Relaxed crystal structures

SrAl2As2O7 (R32), relaxed in HSE06:
{"group": "R32", "cell": {"a": 5.203, "c": 23.737}, "sites": [["Sr", "3a", 0, 0, 0], ["Al", "6c", 0, 0, 0.4287], ["As", "6c", 0, 0, 0.2288], ["O", "3b", 0, 0, 0.5], ["O", "18f", 0.0122, 0.4063, 0.9331]]}
